Relaxed surfaces of CoPdIr2 (R3m)

Miller indices refer to the conventional cell with roughly a = 2.7 Å, c = 26.0 Å. A slab's termination, or an adsorbate's site, needn't be the most stable one. Unless it was free, the lattice is the bulk crystal's, which may come from another functional.

A (0001) slab (2 Co, 4 Ir and 2 Pd atoms, net moment 0.2 μB), relaxed in r2SCAN with the first 4 atoms held:
8
Lattice="2.6943 0 0 -1.3471 2.3333 0 0 0 29.4132" pbc="T T F"
Pd 0 1.556 5.925
Co 1.347 0.778 7.995
Ir 0 0 10.08
Ir 0 1.556 12.299
Pd 1.347 0.778 14.615
Co 0 0 16.727
Ir 0 1.556 18.774
Ir 1.347 0.778 20.978

A (0001) slab with H2O added as an adsorbate (14 Co, 2 H, 28 Ir, 1 O and 14 Pd atoms, net moment 1.5 μB), relaxed in r2SCAN with the first 28 atoms held:
59
Lattice="-1.3471 6.9999 0 -6.7357 2.3333 0 0 0 29.4132" pbc="T T F"
Pd -2.694 1.556 5.925
Pd -6.736 3.889 5.925
Pd -4.041 3.889 5.925
Pd -1.347 3.889 5.925
Pd -5.389 6.222 5.925
Pd -2.694 6.222 5.925
Pd -6.736 8.555 5.925
Co -1.347 0.778 7.995
Co -5.389 3.111 7.995
Co -2.694 3.111 7.995
Co -6.736 5.444 7.995
Co -4.041 5.444 7.995
Co -1.347 5.444 7.995
Co -5.389 7.778 7.995
Ir 0 0 10.08
Ir -4.041 2.333 10.08
Ir -1.347 2.333 10.08
Ir -5.389 4.667 10.08
Ir -2.694 4.667 10.08
Ir -6.736 7 10.08
Ir -4.041 7 10.08
Ir -2.694 1.556 12.299
Ir -6.736 3.889 12.299
Ir -4.041 3.889 12.299
Ir -1.347 3.889 12.299
Ir -5.389 6.222 12.299
Ir -2.694 6.222 12.299
Ir -6.736 8.555 12.299
Pd -1.346 0.777 14.6
Pd -2.693 3.112 14.62
Pd -6.74 5.445 14.624
Pd -4.045 5.443 14.6
Pd -1.349 5.442 14.619
Pd -5.389 7.779 14.595
Pd -5.39 3.11 14.66
Co -3.989 2.262 16.728
Co -1.362 2.268 16.731
Co -5.359 4.739 16.725
Co -2.737 4.69 16.712
Co -6.695 7.035 16.711
Co -1.434 6.997 16.744
Co -4.037 7.017 16.751
Ir -4.047 3.888 18.744
Ir -1.352 3.889 18.725
Ir -2.689 1.556 18.829
Ir -6.741 3.885 18.794
Ir -5.39 6.221 18.786
Ir -2.7 6.228 18.823
Ir -6.742 8.562 18.762
Ir -1.362 0.788 21.048
Ir -5.378 3.109 20.975
Ir -2.705 3.134 20.971
Ir -4.058 5.435 20.993
Ir -1.34 5.435 20.976
Ir -6.742 5.463 20.971
Ir -5.41 7.774 20.992
O -1.283 0.709 23.321
H -0.326 0.745 23.471
H -2.878 6.782 23.464

A (0001) slab with H2O added as an adsorbate (14 Co, 2 H, 28 Ir, 1 O and 14 Pd atoms, net moment 1.9 μB), relaxed in r2SCAN with the first 28 atoms held:
59
Lattice="-1.3471 6.9999 0 -6.7357 2.3333 0 0 0 29.4132" pbc="T T F"
Ir -1.347 0.778 5.942
Ir -5.389 3.111 5.942
Ir -2.694 3.111 5.942
Ir -6.736 5.444 5.942
Ir -4.041 5.444 5.942
Ir -1.347 5.444 5.942
Ir -5.389 7.778 5.942
Ir -2.694 1.556 8.146
Ir -6.736 3.889 8.146
Ir -4.041 3.889 8.146
Ir -1.347 3.889 8.146
Ir -5.389 6.222 8.146
Ir -2.694 6.222 8.146
Ir -6.736 8.555 8.146
Co 0 0 10.193
Co -4.041 2.333 10.193
Co -1.347 2.333 10.193
Co -5.389 4.667 10.193
Co -2.694 4.667 10.193
Co -6.736 7 10.193
Co -4.041 7 10.193
Pd -1.347 0.778 12.299
Pd -5.389 3.111 12.299
Pd -2.694 3.111 12.299
Pd -6.736 5.444 12.299
Pd -4.041 5.444 12.299
Pd -1.347 5.444 12.299
Pd -5.389 7.778 12.299
Ir -2.696 1.558 14.621
Ir -6.735 3.886 14.606
Ir -4.043 3.885 14.627
Ir -1.348 3.887 14.609
Ir -5.386 6.228 14.612
Ir -2.694 6.222 14.624
Ir -6.733 8.557 14.624
Ir -1.351 2.336 16.805
Ir -5.385 4.668 16.815
Ir -2.699 4.665 16.844
Ir -6.731 7.002 16.818
Ir -4.032 6.997 16.845
Ir -8.08 9.326 16.847
Ir -4.051 2.335 16.877
Co -1.266 0.918 18.909
Co -2.612 3.084 18.913
Co -5.486 3.214 18.924
Co -1.317 5.296 18.89
Co -6.764 5.37 18.894
Co -4.174 5.455 18.897
Co -5.294 7.782 18.92
Pd -2.697 6.219 20.88
Pd -6.728 8.557 20.92
Pd -2.694 1.554 21.016
Pd -4.029 3.885 20.953
Pd -1.346 3.894 21.025
Pd -5.387 6.226 21
Pd -6.731 3.891 21.084
H -0.596 0.546 23.595
H -5.838 3.182 23.619
O -6.702 3.611 23.583

A (0001) slab with NH3 added as an adsorbate (14 Co, 3 H, 28 Ir, 1 N and 14 Pd atoms, net moment 1.1 μB), relaxed in r2SCAN with the first 28 atoms held:
60
Lattice="-1.3471 6.9999 0 -6.7357 2.3333 0 0 0 29.4132" pbc="T T F"
Pd -2.694 1.556 5.925
Pd -6.736 3.889 5.925
Pd -4.041 3.889 5.925
Pd -1.347 3.889 5.925
Pd -5.389 6.222 5.925
Pd -2.694 6.222 5.925
Pd -6.736 8.555 5.925
Co -1.347 0.778 7.995
Co -5.389 3.111 7.995
Co -2.694 3.111 7.995
Co -6.736 5.444 7.995
Co -4.041 5.444 7.995
Co -1.347 5.444 7.995
Co -5.389 7.778 7.995
Ir 0 0 10.08
Ir -4.041 2.333 10.08
Ir -1.347 2.333 10.08
Ir -5.389 4.667 10.08
Ir -2.694 4.667 10.08
Ir -6.736 7 10.08
Ir -4.041 7 10.08
Ir -2.694 1.556 12.299
Ir -6.736 3.889 12.299
Ir -4.041 3.889 12.299
Ir -1.347 3.889 12.299
Ir -5.389 6.222 12.299
Ir -2.694 6.222 12.299
Ir -6.736 8.555 12.299
Pd -1.347 0.778 14.611
Pd -5.388 3.112 14.623
Pd -2.695 3.111 14.623
Pd -6.736 5.445 14.608
Pd -4.041 5.444 14.623
Pd -1.346 5.444 14.608
Pd -5.389 7.777 14.608
Co -4.051 2.295 16.714
Co -1.324 2.299 16.748
Co -5.416 4.694 16.714
Co -2.656 4.677 16.714
Co -6.736 7 16.714
Co -4.023 7.037 16.748
Co -1.388 6.997 16.748
Ir -4.041 3.889 18.731
Ir -2.682 1.558 18.822
Ir -6.739 3.877 18.822
Ir -1.348 3.885 18.766
Ir -5.385 6.223 18.766
Ir -2.702 6.231 18.822
Ir -6.738 8.558 18.766
Ir -5.369 3.108 20.979
Ir -2.701 3.13 20.979
Ir -4.054 5.429 20.979
Ir -1.333 5.431 20.981
Ir -6.731 5.464 20.981
Ir -5.407 7.772 20.981
Ir -1.347 0.778 21.099
N -1.347 0.778 23.224
H -0.508 1.241 23.556
H -2.168 1.273 23.556
H -2.713 6.819 23.556
